Relaxed structures from a DFT study of an adatom of Co on free-standing monolayer 2H-MoTe2

They can include metastable forms and reference structures, such as a clean host or a free molecule. Learned potentials proposed many of the starting structures, and made any amorphous part.

A slab (CoMo36Te72, net moment 1 μB), relaxed in rev-vdW-DF2:
109
Lattice="21.2289 0 0 -10.6145 18.3848 0 0 0 20" pbc="T T F"
Te 3.526 2.035 7.732
Te 7.066 2.043 7.701
Te 10.613 2.043 7.689
Te 14.16 2.045 7.706
Te 17.692 2.042 7.724
Te -1.769 5.094 7.721
Te 1.767 5.096 7.716
Te 5.302 5.096 7.705
Te 8.843 5.105 7.688
Te 12.382 5.107 7.686
Te 15.922 5.101 7.702
Te -3.537 8.17 7.685
Te 0.001 8.161 7.7
Te 3.538 8.17 7.689
Te 7.077 8.169 7.689
Te 10.613 8.171 7.687
Te 14.151 8.171 7.689
Te -5.305 11.235 7.686
Te -1.767 11.235 7.689
Te 1.773 11.235 7.688
Te 5.31 11.236 7.689
Te 8.852 11.242 7.708
Te 12.38 11.239 7.699
Te -7.084 14.304 7.722
Te -3.543 14.302 7.697
Te 0.003 14.3 7.689
Te 3.552 14.306 7.705
Te 7.089 14.308 7.717
Te 10.615 14.305 7.727
Te -5.316 17.365 7.718
Te -1.768 17.362 7.688
Te 1.772 17.364 7.687
Te 5.322 17.37 7.719
Te -0.004 2.009 7.813
Te -8.869 17.374 7.797
Te 8.887 17.388 7.837
Mo 7.092 -0.002 9.508
Mo 5.305 3.057 9.527
Mo 8.844 3.065 9.501
Mo 12.378 3.069 9.501
Mo 15.925 3.068 9.527
Mo -3.547 6.144 9.508
Mo 0.002 6.128 9.524
Mo 3.54 6.14 9.509
Mo 7.078 6.128 9.501
Mo 10.614 6.127 9.497
Mo 14.146 6.128 9.5
Mo -5.303 9.193 9.496
Mo -1.771 9.193 9.5
Mo 1.772 9.195 9.501
Mo 5.308 9.193 9.498
Mo 8.846 9.185 9.501
Mo 12.381 9.19 9.5
Mo -7.068 12.238 9.508
Mo -3.536 12.254 9.5
Mo 0.004 12.256 9.497
Mo 3.54 12.252 9.502
Mo 7.067 12.25 9.511
Mo 10.624 12.258 9.527
Mo -5.3 15.318 9.523
Mo -1.765 15.319 9.5
Mo 1.768 15.324 9.501
Mo 5.316 15.324 9.527
Mo 0.002 18.382 9.497
Mo 3.525 18.381 9.51
Mo 3.563 0.01 9.556
Mo 17.652 0.04 9.561
Mo 1.798 3.083 9.557
Mo 19.415 3.073 9.559
Mo 8.855 15.269 9.56
Mo 12.376 15.288 9.557
Mo 0.044 0.006 9.66
Te 7.089 2.042 11.321
Te 10.613 2.042 11.308
Te 14.136 2.046 11.317
Te 1.789 5.149 11.341
Te 5.313 5.115 11.318
Te 8.847 5.107 11.309
Te 12.378 5.109 11.31
Te 15.91 5.123 11.32
Te -1.793 5.151 11.336
Te -3.542 8.185 11.315
Te 0.001 8.185 11.316
Te 3.542 8.183 11.315
Te 7.076 8.169 11.31
Te 10.614 8.166 11.31
Te 14.153 8.172 11.305
Te -5.296 11.224 11.314
Te -1.765 11.236 11.308
Te 1.769 11.236 11.311
Te 5.3 11.225 11.316
Te 8.842 11.221 11.316
Te 12.392 11.219 11.322
Te -7.048 14.256 11.333
Te -3.523 14.29 11.318
Te 0.002 14.296 11.31
Te 3.53 14.294 11.315
Te 7.053 14.259 11.346
Te -5.258 17.358 11.337
Te -1.755 17.359 11.314
Te 1.756 17.361 11.317
Te 5.259 17.363 11.344
Te 3.553 2.049 11.367
Te 17.663 2.061 11.378
Te -0.013 2.222 11.442
Te 10.618 14.271 11.374
Te -8.689 17.264 11.449
Te 8.695 17.282 11.435
Co 0.022 0.004 12.315

A slab (CoMo36Te72, charge -1, net moment 4 μB), relaxed in r2SCAN+rVV10:
109
Lattice="21.2375 0 0 -10.6187 18.3922 0 0 0 20" pbc="T T F"
Te 10.625 2.045 7.646
Te 8.858 5.114 7.648
Te 12.399 5.107 7.646
Te -3.538 8.177 7.646
Te 3.537 8.177 7.646
Te 7.083 8.178 7.646
Te 10.622 8.184 7.646
Te 14.16 8.175 7.649
Te -5.306 11.24 7.645
Te -1.771 11.239 7.646
Te 1.762 11.236 7.639
Te 5.298 11.232 7.64
Te -0.007 14.3 7.639
Te 7.047 14.292 7.632
Te 5.283 17.349 7.632
Te -1.769 17.367 7.646
Te 1.758 17.364 7.64
Te 3.544 2.046 7.702
Te 7.079 2.05 7.664
Te 14.178 2.031 7.675
Te 17.731 2.035 7.713
Te 0.015 2.06 7.748
Te -1.765 5.119 7.676
Te 1.774 5.106 7.692
Te 5.315 5.106 7.664
Te 15.939 5.099 7.661
Te 0 8.172 7.656
Te 8.848 11.263 7.675
Te 12.386 11.253 7.661
Te -7.068 14.304 7.676
Te -3.541 14.306 7.656
Te 3.536 14.303 7.669
Te 10.628 14.337 7.712
Te -8.828 17.375 7.748
Te -5.31 17.376 7.691
Te 8.912 17.407 7.869
Mo 8.86 3.071 9.443
Mo 12.388 3.065 9.442
Mo 7.09 6.137 9.443
Mo 10.63 6.137 9.438
Mo 14.163 6.132 9.443
Mo -5.304 9.199 9.439
Mo -1.77 9.201 9.443
Mo 1.767 9.205 9.442
Mo 5.306 9.196 9.438
Mo 8.849 9.196 9.442
Mo 12.391 9.199 9.443
Mo 3.526 12.239 9.44
Mo -3.536 12.258 9.443
Mo 0 12.261 9.437
Mo -1.764 15.32 9.442
Mo 1.743 15.327 9.44
Mo -0.001 18.389 9.438
Mo 3.587 0.032 9.514
Mo 7.11 0.003 9.454
Mo -1.771 3.133 9.514
Mo 1.821 3.09 9.514
Mo 5.322 3.073 9.475
Mo 15.938 3.074 9.471
Mo -3.543 6.154 9.454
Mo -0.005 6.153 9.473
Mo 3.558 6.156 9.454
Mo -7.06 12.247 9.454
Mo 7.032 12.264 9.451
Mo 10.631 12.265 9.471
Mo 8.76 15.182 9.497
Mo -8.791 15.291 9.514
Mo -5.292 15.311 9.472
Mo 5.31 15.327 9.465
Mo 3.518 18.35 9.451
Mo 6.91 18.387 9.497
Mo 0.182 0.105 9.604
Te 7.108 2.049 11.248
Te 10.626 2.042 11.233
Te 14.151 2.029 11.232
Te 5.329 5.131 11.248
Te 8.863 5.117 11.232
Te 12.394 5.109 11.233
Te 15.924 5.121 11.249
Te -3.543 8.195 11.242
Te 0.001 8.202 11.248
Te 3.543 8.195 11.241
Te 7.082 8.181 11.233
Te 10.622 8.178 11.233
Te 14.161 8.176 11.231
Te -5.294 11.226 11.242
Te -1.766 11.242 11.235
Te 1.76 11.24 11.239
Te 5.287 11.222 11.243
Te 8.833 11.24 11.232
Te 12.397 11.23 11.249
Te -3.515 14.292 11.248
Te -0.005 14.296 11.239
Te 3.514 14.291 11.225
Te 8.731 17.302 11.246
Te -1.751 17.363 11.241
Te 1.743 17.359 11.243
Te 17.687 2.048 11.28
Te 3.583 2.069 11.307
Te -1.791 5.185 11.281
Te 1.801 5.172 11.264
Te -7.024 14.249 11.28
Te 7.007 14.246 11.308
Te 10.617 14.294 11.28
Te 5.222 17.337 11.309
Te -5.239 17.366 11.264
Te 0.016 2.273 11.402
Te -8.642 17.27 11.402
Co 0.015 0.008 12.368

A slab (CoMo36Te72, charge -1), relaxed in rev-vdW-DF2:
109
Lattice="21.2289 0 0 -10.6145 18.3848 0 0 0 20" pbc="T T F"
Te 3.529 2.037 7.731
Te 7.065 2.041 7.712
Te 10.615 2.042 7.701
Te 14.164 2.041 7.714
Te 17.7 2.038 7.732
Te -1.765 5.1 7.721
Te 1.765 5.101 7.72
Te 5.3 5.099 7.712
Te 8.843 5.105 7.7
Te 12.386 5.105 7.701
Te 15.93 5.098 7.714
Te -3.535 8.172 7.697
Te 0 8.166 7.707
Te 3.536 8.173 7.697
Te 7.075 8.172 7.701
Te 10.615 8.173 7.7
Te 14.154 8.171 7.702
Te -5.304 11.237 7.696
Te -1.768 11.236 7.697
Te 1.769 11.237 7.697
Te 5.305 11.237 7.697
Te 8.849 11.245 7.714
Te 12.38 11.245 7.713
Te -7.081 14.306 7.72
Te -3.543 14.302 7.706
Te 0.001 14.299 7.697
Te 3.544 14.303 7.708
Te 7.081 14.306 7.721
Te 10.614 14.309 7.731
Te -5.316 17.363 7.72
Te -1.769 17.361 7.696
Te 1.77 17.361 7.697
Te 5.315 17.364 7.721
Te 0 2.013 7.8
Te -8.872 17.378 7.8
Te 8.871 17.378 7.801
Mo 5.303 3.062 9.532
Mo 8.846 3.064 9.51
Mo 12.383 3.065 9.511
Mo 15.927 3.062 9.534
Mo -3.538 6.146 9.517
Mo 0.001 6.135 9.529
Mo 3.538 6.146 9.515
Mo 7.077 6.129 9.51
Mo 10.615 6.128 9.508
Mo 14.152 6.128 9.511
Mo -5.301 9.196 9.507
Mo -1.77 9.198 9.509
Mo 1.77 9.198 9.509
Mo 5.303 9.196 9.507
Mo 8.846 9.19 9.511
Mo 12.384 9.191 9.511
Mo -7.061 12.247 9.516
Mo 7.062 12.247 9.516
Mo -3.535 12.254 9.508
Mo 0.001 12.257 9.506
Mo 3.535 12.253 9.509
Mo 10.615 12.262 9.533
Mo -5.302 15.318 9.528
Mo -1.764 15.319 9.508
Mo 1.765 15.32 9.509
Mo 5.303 15.318 9.53
Mo -3.524 18.377 9.515
Mo 0 18.379 9.507
Mo 3.523 18.377 9.517
Mo 0 0 9.627
Mo 3.571 0.017 9.553
Mo 17.657 0.018 9.554
Mo 1.8 3.086 9.553
Mo 19.428 3.085 9.554
Mo 8.844 15.282 9.554
Mo 12.384 15.282 9.553
Te 7.083 2.039 11.324
Te 10.614 2.039 11.316
Te 14.145 2.04 11.325
Te -1.783 5.142 11.342
Te 1.785 5.142 11.342
Te 5.308 5.115 11.324
Te 8.846 5.107 11.317
Te 12.383 5.107 11.318
Te 15.922 5.115 11.325
Te -3.538 8.184 11.323
Te 0 8.185 11.324
Te 3.539 8.184 11.322
Te 7.074 8.172 11.316
Te 10.615 8.169 11.318
Te 14.156 8.172 11.315
Te -5.296 11.229 11.323
Te -1.766 11.238 11.318
Te 1.766 11.238 11.319
Te 5.297 11.228 11.323
Te 8.84 11.23 11.324
Te 12.391 11.23 11.324
Te -7.054 14.269 11.341
Te -3.527 14.293 11.323
Te 0 14.296 11.318
Te 3.527 14.293 11.324
Te 7.054 14.269 11.343
Te -5.27 17.359 11.341
Te -1.758 17.358 11.322
Te 1.758 17.358 11.323
Te 5.27 17.359 11.343
Te 3.547 2.048 11.368
Te 17.683 2.048 11.37
Te 0.001 2.182 11.439
Te 10.615 14.288 11.37
Te -8.725 17.293 11.439
Te 8.726 17.294 11.44
Co 0 0 12.304

A slab (CoMo36Te72, charge -2, net moment 3 μB), relaxed in r2SCAN+rVV10:
109
Lattice="21.2375 0 0 -10.6187 18.3922 0 0 0 20" pbc="T T F"
Te 3.533 2.042 7.736
Te 7.071 2.049 7.72
Te 10.621 2.048 7.699
Te 14.173 2.053 7.725
Te 17.705 2.055 7.729
Te -1.766 5.106 7.74
Te 1.769 5.102 7.74
Te 5.308 5.103 7.719
Te 8.849 5.111 7.706
Te 12.393 5.112 7.705
Te 15.933 5.111 7.719
Te -3.534 8.182 7.704
Te 0.004 8.173 7.707
Te 3.542 8.179 7.706
Te 7.083 8.177 7.7
Te 10.622 8.179 7.704
Te 14.162 8.179 7.7
Te -5.303 11.244 7.704
Te -1.766 11.244 7.707
Te 1.774 11.244 7.706
Te 5.314 11.246 7.708
Te 8.861 11.25 7.724
Te 12.39 11.246 7.72
Te -7.082 14.313 7.739
Te -3.541 14.312 7.708
Te 0.004 14.31 7.705
Te 3.551 14.314 7.712
Te 7.093 14.317 7.737
Te 10.63 14.307 7.729
Te -5.318 17.376 7.739
Te -1.766 17.373 7.706
Te 1.776 17.374 7.708
Te 5.326 17.379 7.737
Te -0.002 2.027 7.812
Te -8.868 17.38 7.817
Te 8.887 17.394 7.867
Mo 3.565 0.036 9.549
Mo 7.098 0.004 9.503
Mo 10.621 0.012 9.493
Mo 14.151 0.003 9.506
Mo 1.809 3.072 9.549
Mo 5.3 3.063 9.523
Mo 8.858 3.066 9.496
Mo 12.381 3.07 9.497
Mo 15.946 3.075 9.524
Mo 3.551 6.148 9.504
Mo 7.082 6.141 9.496
Mo 10.622 6.135 9.492
Mo 14.157 6.144 9.496
Mo -3.545 6.154 9.505
Mo 0 6.154 9.52
Mo -5.308 9.199 9.493
Mo -1.76 9.199 9.497
Mo 1.767 9.2 9.496
Mo 5.319 9.195 9.493
Mo 8.848 9.191 9.497
Mo 12.397 9.191 9.496
Mo -7.063 12.249 9.505
Mo -3.534 12.271 9.497
Mo 0.005 12.267 9.493
Mo 3.538 12.271 9.497
Mo 7.077 12.255 9.506
Mo 10.632 12.274 9.524
Mo -5.292 15.319 9.52
Mo -1.769 15.326 9.496
Mo 1.776 15.323 9.497
Mo 5.303 15.325 9.522
Mo 0.056 0.04 9.641
Mo 17.645 0.074 9.554
Mo 19.422 3.08 9.553
Mo 8.884 15.246 9.554
Mo 12.376 15.28 9.553
Te 7.093 2.048 11.293
Te 10.621 2.047 11.289
Te 14.149 2.053 11.29
Te 5.319 5.122 11.294
Te 8.853 5.113 11.282
Te 12.388 5.115 11.284
Te 15.921 5.131 11.295
Te -1.787 5.158 11.31
Te 1.791 5.151 11.306
Te -3.538 8.195 11.29
Te 0.004 8.196 11.301
Te 3.546 8.191 11.288
Te 7.082 8.177 11.289
Te 10.622 8.174 11.284
Te 14.164 8.179 11.288
Te -5.293 11.233 11.29
Te -1.763 11.246 11.284
Te 1.771 11.245 11.285
Te 5.304 11.234 11.288
Te 8.85 11.229 11.292
Te 12.402 11.225 11.295
Te -7.047 14.268 11.31
Te -3.521 14.301 11.3
Te 0.003 14.307 11.285
Te 3.53 14.301 11.299
Te 7.058 14.27 11.316
Te -5.264 17.371 11.306
Te -1.754 17.371 11.288
Te 1.761 17.371 11.287
Te 5.268 17.372 11.316
Te 3.559 2.057 11.353
Te 17.675 2.074 11.363
Te -0.009 2.219 11.423
Te 10.631 14.272 11.363
Te -8.706 17.279 11.417
Te 8.716 17.295 11.381
Co 0.026 0.02 12.301

A slab (CoMo36Te72, charge -2, net moment 1 μB), relaxed in rev-vdW-DF2:
109
Lattice="21.2289 0 0 -10.6145 18.3848 0 0 0 20" pbc="T T F"
Te 3.531 2.039 7.724
Te 7.065 2.041 7.714
Te 10.614 2.041 7.7
Te 14.163 2.041 7.715
Te 17.698 2.037 7.725
Te -1.764 5.099 7.721
Te 1.765 5.101 7.721
Te 5.3 5.099 7.714
Te 8.843 5.105 7.703
Te 12.386 5.105 7.703
Te 15.929 5.098 7.714
Te -3.536 8.172 7.7
Te 0 8.165 7.706
Te 3.536 8.173 7.699
Te 7.075 8.172 7.7
Te 10.614 8.174 7.702
Te 14.154 8.171 7.7
Te -5.305 11.236 7.699
Te -1.769 11.235 7.702
Te 1.769 11.236 7.703
Te 5.305 11.237 7.699
Te 8.849 11.245 7.715
Te 12.38 11.244 7.715
Te -7.08 14.306 7.721
Te -3.543 14.302 7.706
Te 0 14.299 7.702
Te 3.543 14.302 7.707
Te 7.08 14.308 7.722
Te 10.615 14.306 7.723
Te -5.316 17.363 7.721
Te -1.769 17.361 7.7
Te 1.769 17.361 7.7
Te 5.314 17.363 7.72
Te 0 2.015 7.801
Te -8.87 17.377 7.801
Te 8.871 17.377 7.802
Mo 3.572 0.026 9.549
Mo 10.614 -0.002 9.506
Mo 17.656 0.023 9.549
Mo 1.809 3.082 9.548
Mo 5.298 3.059 9.529
Mo 8.848 3.062 9.509
Mo 12.38 3.062 9.509
Mo 15.93 3.058 9.53
Mo 19.421 3.081 9.549
Mo -3.537 6.142 9.514
Mo 0 6.137 9.527
Mo 3.537 6.144 9.514
Mo 7.076 6.132 9.509
Mo 10.614 6.128 9.507
Mo 14.153 6.131 9.509
Mo -5.305 9.193 9.506
Mo -1.767 9.193 9.509
Mo 1.767 9.194 9.509
Mo 5.305 9.194 9.506
Mo 8.843 9.19 9.509
Mo 12.386 9.189 9.509
Mo -7.063 12.249 9.514
Mo -3.537 12.257 9.509
Mo 0 12.257 9.507
Mo 3.537 12.257 9.509
Mo 7.063 12.25 9.514
Mo 10.615 12.268 9.529
Mo -5.3 15.317 9.527
Mo -1.769 15.318 9.509
Mo 1.769 15.318 9.509
Mo 5.299 15.318 9.528
Mo 8.854 15.277 9.549
Mo 12.378 15.276 9.548
Mo -3.526 18.377 9.514
Mo 3.526 18.377 9.515
Mo 0 0.001 9.623
Te 7.082 2.04 11.319
Te 10.614 2.04 11.314
Te 14.146 2.04 11.32
Te -1.783 5.139 11.337
Te 1.783 5.139 11.336
Te 5.308 5.114 11.319
Te 8.845 5.107 11.312
Te 12.383 5.107 11.312
Te 15.921 5.113 11.319
Te -3.539 8.182 11.318
Te 0 8.183 11.323
Te 3.54 8.182 11.318
Te 7.074 8.173 11.314
Te 10.614 8.171 11.312
Te 14.155 8.172 11.314
Te -5.298 11.228 11.318
Te -1.768 11.236 11.314
Te 1.767 11.236 11.314
Te 5.299 11.229 11.319
Te 8.84 11.231 11.319
Te 12.389 11.231 11.318
Te -7.056 14.27 11.336
Te -3.528 14.293 11.323
Te -0.001 14.297 11.315
Te 3.528 14.293 11.323
Te 7.056 14.272 11.336
Te -5.273 17.36 11.336
Te -1.759 17.359 11.318
Te 1.758 17.359 11.318
Te 5.272 17.36 11.338
Te 3.548 2.048 11.368
Te 17.681 2.047 11.367
Te 0.001 2.181 11.429
Te 10.615 14.287 11.37
Te -8.727 17.294 11.429
Te 8.728 17.294 11.429
Co 0.001 0.002 12.301
